Relaxed structures: amorphous Co56Y24B20

A learned potential made each cell by melting and quenching, and DFT then relaxed it at 0 K.

A cell of the glass, with its volume free (20 B, 56 Co and 24 Y atoms), relaxed in r2SCAN:
100
Lattice="11.2342 0 0 0 11.2342 0 0 0 11.2342" pbc="T T T"
Co 4.161 3.789 0.136
B 9.992 5.657 0.253
Co 5.151 7.478 0.368
Y 3.953 10.704 0.359
Y 6.485 1.935 0.462
Co 8.447 4.341 0.639
Y 7.941 7.384 0.613
Co 0.389 6.824 0.856
B 4.307 5.726 1.046
Co 3.42 1.952 1.094
Co 10.907 3.926 1.173
Y 9.703 1.395 1.359
Co 6.128 5.259 1.606
Co 7.834 10.351 1.662
Co 1.197 2.184 1.864
Y 2.898 7.93 1.856
Co 5.652 9.117 1.853
Y 10.587 9.213 1.992
B 6.026 11.041 2.084
B 7.219 3.7 2.248
Co 9.82 6.137 2.237
Y 2.165 4.72 2.312
Co 5.119 3.202 2.421
B 7.969 5.328 2.402
B 3.185 2.251 2.949
Co 9.187 3.719 2.992
Co 4.732 0.813 3.168
B 11.042 3.149 3.168
Co 4.557 5.899 3.167
Co 0.724 7.037 3.278
Y 2.025 0.001 3.389
Co 10.471 1.128 3.823
Y 6.823 7.313 3.809
Y 7.374 1.708 3.945
B 8.906 5.464 3.9
Co 6.435 10.328 3.906
Co 8.897 10.536 3.864
Co 1.489 2.695 4.093
Co 6.933 4.578 4.08
Co 10.955 5.14 4.202
Co 2.794 6.724 4.503
Co 1.411 8.808 4.749
Y 9.808 7.796 4.895
Y 4.396 3.169 4.965
Y 4.243 9.012 5.114
B 5.372 0.322 5.152
B 0.9 6.82 5.277
Co 4.821 5.975 5.509
Co 7.677 9.532 5.679
Y 10.252 3.087 5.797
Co 8.592 5.47 5.796
Co 1.679 1.537 5.928
B 2.107 10.488 5.854
B 6.618 5.175 5.997
Y 10.844 10.714 6.036
Co 3.662 0.369 6.284
Y 2.09 4.694 6.308
Co 7.213 3.296 6.375
Co 5.689 1.696 6.604
Co 11.047 6.144 6.851
Co 5.644 10.384 6.999
Y 8.017 0.574 7.108
B 9.093 6.671 7.325
Co 5.187 4.455 7.393
Y 6.642 7.522 7.415
Co 9.082 8.793 7.373
Co 4.015 6.957 7.499
Y 1.765 8.406 7.471
B 1.248 2.451 7.63
B 9.593 5.024 7.638
Co 3.39 2.256 7.741
Co 1.632 0.334 7.904
Co 7.565 5.013 7.899
B 4.534 8.972 7.937
B 5.098 0.787 8.194
Co 8.888 3.139 8.208
Co 10.776 1.519 8.35
Co 11.227 4.023 8.38
Co 1.465 5.845 8.68
Co 3.735 10.694 8.684
Co 6.491 2.535 8.783
Co 9.895 10.482 8.774
Co 3.488 4.318 8.911
B 3.306 6.464 9.2
Y 10.347 7.523 9.504
Co 8.368 1.3 9.687
Co 9.15 5.086 9.71
Co 4.012 8.265 9.747
Co 4.438 1.915 9.809
Y 6.587 10.066 9.751
Y 5.93 5.251 10.042
B 10.228 0.875 10.123
B 8.059 3.398 10.077
Y 1.603 2.502 10.275
Co 10.073 2.94 10.354
Co 1.787 7.655 10.435
Y 0.924 10.351 10.372
Co 0.461 5.071 10.521
Co 2.861 5.674 10.909
Co 9.133 10.467 10.948

A cell of the glass, with its volume free (20 B, 56 Co and 24 Y atoms), relaxed in r2SCAN:
100
Lattice="11.2607 0 0 0 11.2607 0 0 0 11.2607" pbc="T T T"
B 2.868 9.339 0.106
Co 9.468 2.786 0.187
Co 1.027 3.706 0.209
Co 8.301 0.669 0.42
Y 6.662 3.609 0.371
Y 10.314 8.152 0.441
Co 4.29 5.354 0.521
B 2.337 5.278 0.816
Co 2.478 7.458 0.818
Co 7.841 9.628 0.817
Y 5.371 7.896 1.158
Co 1.109 9.718 1.371
Co 0.665 5.911 1.737
Co 3.716 9.972 1.705
Y 2.201 0.875 1.971
Co 4.669 3.155 2.046
Y 8.678 5.696 2.006
Co 2.545 3.77 2.234
Co 8.346 2.274 2.278
Y 9.654 10.911 2.42
Y 6.055 0.204 2.47
Y 10.981 3.324 2.474
Co 5.957 5.341 2.477
Co 3.314 5.954 2.614
Co 8.187 8.411 2.886
B 7.031 3.805 3.116
Co 10.949 7.607 3.057
B 4.755 9.284 3.187
B 6.73 6.957 3.363
B 6.32 8.725 3.635
Y 2.372 8.44 3.71
Co 4.041 1.769 3.77
Co 0.238 9.861 3.756
Co 1.325 5.348 3.913
Co 4.876 7.284 3.997
Co 10.168 5.738 4.187
Co 8.878 3.609 4.331
Co 7.154 2.134 4.413
Co 2.032 2.912 4.355
Y 4.664 4.175 4.627
Co 7.331 5.35 4.601
Co 9.731 8.306 4.933
Co 5.05 9.534 5.122
Y 10.686 1.418 5.174
Co 3.003 6.183 5.195
Co 7.055 7.669 5.242
Co 5.455 0.743 5.278
Y 7.814 10.286 5.342
B 8.73 6.631 5.435
B 10.401 10.172 5.428
Y 2.468 0.338 5.543
Co 11.224 3.985 5.525
B 1.981 4.489 5.666
B 3.992 7.886 5.755
Co 5.166 6.343 6.205
Co 9.202 4.89 6.322
Co 0.778 9.453 6.27
B 7.148 1.477 6.411
Co 6.975 3.603 6.362
Y 0.403 6.653 6.44
Co 8.92 2.412 6.714
B 4.674 10.756 6.672
B 9.995 9.149 6.781
Co 3.098 9.299 6.775
Co 1.87 2.959 6.932
B 5.383 4.602 7.119
Co 3.296 4.791 7.205
Co 7.163 5.904 7.158
B 8.429 0.582 7.254
Co 8.963 7.485 7.273
Co 10.24 11.111 7.318
Y 4.673 2.166 7.479
Co 3.245 7.096 7.573
Co 6.438 11.259 7.566
Y 5.698 8.528 7.763
B 8.229 4.064 7.92
B 1.735 8.439 8.073
B 9.027 5.639 8.163
B 5.08 5.865 8.324
Co 1.348 10.482 8.303
Co 3.724 11.039 8.379
Y 10.874 3.4 8.492
Co 10.974 8.631 8.486
Co 1.958 1.375 8.609
Co 6.308 4.224 8.797
Y 8.558 9.868 9.078
Y 7.715 1.861 9.261
Co 10.168 6.598 9.383
Co 3.248 8.889 9.372
Y 1.672 6.177 9.745
Co 8.728 4.522 9.813
Co 4.345 6.932 9.902
B 5.111 5.114 10.012
Y 7.331 6.652 9.984
Co 1.112 9.067 10.232
Y 5.297 10.771 10.527
Co 2.544 11.133 10.52
Y 11.109 0.476 10.608
Y 3.471 2.896 10.591
Co 10.517 5.027 11.132

A cell of the glass, with its volume free (20 B, 56 Co and 24 Y atoms), relaxed in r2SCAN:
100
Lattice="11.2138 0 0 0 11.2138 0 0 0 11.2138" pbc="T T T"
Co 3.617 10.208 0.064
Co 6.012 1.883 0.179
Co 1.634 6.635 0.179
Co 9.633 3.084 0.658
Co 7.492 10.953 0.753
B 7.804 2.404 0.888
Y 7.247 5.457 1.003
Co 1.52 10.597 1.098
Co 0.765 2.172 1.284
Y 4.059 7.202 1.266
Y 9.222 8.655 1.26
Co 0.751 8.37 1.461
B 9.64 4.663 1.781
Co 5.333 10.347 1.776
Y 3.536 1.421 1.86
Co 10.855 6.292 1.987
Co 6.425 8.31 2.123
Y 1.876 4.545 2.285
Y 9.675 0.843 2.384
Co 6.721 1.313 2.371
B 0.276 10.019 2.554
Co 5.697 3.417 2.707
B 1.133 0.418 2.844
Co 8.147 3.282 2.775
Co 1.755 7.134 2.999
Co 10.652 3.588 3.13
Y 2.882 9.658 3.171
Co 7.331 10.317 3.166
B 0.869 2.089 3.341
Co 8.857 5.71 3.265
B 6.959 6.617 3.265
Co 5.185 5.603 3.35
B 7.09 4.872 3.612
Co 8.258 8.069 3.683
Co 10.81 8.249 3.672
Co 3.752 3.379 3.957
Co 0.028 5.666 4.258
Co 7.893 1.158 4.38
Co 0.601 10.322 4.436
Co 2.207 1.118 4.501
Co 9.28 10.016 4.492
Y 5.566 8.421 4.618
Y 5.16 0.803 4.689
B 9.524 6.939 4.747
Co 1.132 3.334 4.939
Y 2.888 5.927 5.183
Co 1.517 8.19 5.21
Co 7.408 6.252 5.251
B 7.494 10.523 5.329
Y 9.101 3.943 5.442
B 3.169 2.515 5.595
B 11.13 7.087 5.635
Y 10.688 0.958 5.78
Y 5.584 4.173 5.83
Co 8.126 8.44 5.965
Co 10.67 9.014 6.175
B 1.888 1.845 6.49
Co 0.399 5.12 6.496
Co 9.547 6.542 6.682
Y 2.696 10.326 6.673
Co 2.521 3.95 6.873
Co 6.392 9.954 6.979
Y 7.39 1.323 7.149
Co 8.915 10.167 7.25
Co 0.413 2.828 7.512
Co 7.425 5.501 7.548
Y 5.125 7.492 7.646
B 9.675 2.749 7.885
Co 9.928 4.705 8.021
Y 1.151 7.327 8.023
Y 4.046 2.228 8.236
Co 11.15 10.033 8.223
Co 1.488 0.826 8.306
B 5.626 4.947 8.375
Co 3.705 5.289 8.409
Co 9.724 0.89 8.491
Y 8.536 7.751 8.736
Co 5.001 10.754 8.715
Co 1.345 4.601 8.779
Co 7.417 10.672 8.989
B 1.317 2.557 9.29
B 3.188 0.099 9.378
Co 2.006 9.741 9.439
Y 7.691 3.564 9.541
Co 10.578 2.952 9.736
Co 5.945 6.22 9.841
B 6.185 0.743 9.884
B 2.589 5.772 9.932
Co 3.354 7.675 9.899
Co 9.391 9.927 9.895
Co 8.353 1.121 10.439
Co 0.071 8.661 10.392
B 4.496 0.73 10.45
Y 11.191 0.407 10.635
Co 2.503 1.55 10.57
Y 10.529 5.592 10.61
Y 6.034 9.024 10.585
Co 1.589 3.686 10.904
Y 4.405 4.074 10.988
B 2.088 8.754 11.208

A cell of the glass, with its volume free (20 B, 56 Co and 24 Y atoms), relaxed in r2SCAN:
100
Lattice="11.2323 0 0 0 11.2323 0 0 0 11.2323" pbc="T T T"
Co 1.856 11.121 0.027
Co 10.188 3.544 0.096
Co 4.605 0.358 0.248
Co 7.018 6.467 0.168
B 0.876 7.191 0.246
Y 1.53 4.44 0.258
Co 2.204 8.75 0.273
B 2.673 6.816 0.457
B 3.893 9.727 0.482
Co 0.671 1.738 0.789
Co 2.99 2.127 1.087
Y 7.561 3.592 1.21
B 5.792 7.634 1.422
Co 6.908 0.268 1.543
Y 4.545 5.21 1.625
Y 0.12 9.401 1.628
Y 9.964 6.229 1.655
Co 5.299 9.657 1.868
Co 5.201 1.9 1.998
Co 1.578 6.762 2.096
Co 3.54 8.158 2.176
Y 7.859 9.019 2.231
Y 9.618 0.929 2.371
Co 10.417 3.736 2.409
Co 7.09 6.3 2.585
Y 2.955 11.15 2.561
B 0.865 5.053 2.727
Co 3.565 3.111 3.079
B 5.585 11.214 3.066
Co 7.017 1.648 3.503
Co 5.468 7.711 3.452
B 3.677 6.735 3.57
Y 1.127 2.664 3.771
Co 2.514 5.178 3.817
B 5.421 2.951 3.873
Co 6.971 4.29 3.931
Co 8.853 2.975 4.127
Co 9.034 5.312 4.064
Co 4.829 5.021 4.432
Co 0.034 5.607 4.397
Co 4.473 9.694 4.446
Y 1.861 8.273 4.532
Co 4.757 1.045 4.561
Y 9.889 8.11 4.929
Y 6.981 10.453 5.16
Co 3.871 3.123 5.379
Co 4.208 7.052 5.442
B 8.444 4.486 5.76
Y 6.989 6.627 5.826
Y 2.331 0.194 6.159
B 5.094 8.651 6.151
Y 10.147 0.007 6.263
Y 6.762 2.608 6.271
Co 9.949 5.875 6.384
Y 10.563 3.276 6.471
Y 1.999 5.576 6.55
Co 3.088 8.865 6.713
Co 4.808 4.963 6.805
Co 2.125 2.837 6.93
Co 4.541 1.426 7.118
Co 5.166 10.39 7.171
Co 0.53 9.254 7.323
B 3.967 3.354 7.454
Co 9.201 8.32 7.585
Co 6.913 8.791 7.621
Co 8.217 4.644 7.752
B 0.946 1.748 7.956
B 6.298 5.17 8.048
Co 0.051 6.979 8.048
B 1.876 8 8.031
Co 7.462 10.962 8.039
Y 4.605 7.175 8.327
B 9.324 6.272 8.362
B 1.122 3.56 8.538
Co 5.56 3.407 8.679
Co 0.575 11.194 8.695
Co 10.547 4.496 8.834
Co 9.544 10.501 8.804
Co 3.043 4.596 8.9
Co 7.379 6.713 8.898
B 1.101 5.293 8.976
Co 5.791 0.976 9.128
Y 3.223 10.004 9.153
Y 8.481 2.224 9.329
B 7.122 4.644 9.542
Y 3.059 1.958 9.55
Co 0.098 2.165 9.719
Co 2.013 6.899 9.666
Co 0.605 8.971 9.752
Co 5.339 5.193 10.218
Co 10.944 6.281 10.241
Co 8.857 5.218 10.279
Y 9.256 8.283 10.297
Y 6.295 9.569 10.377
B 3.556 5.96 10.467
Co 10.684 0.07 10.801
Co 5.279 2.742 10.972
Co 8.37 11.206 11.001
B 6.476 1.079 11.051
Co 4.454 7.681 11.189
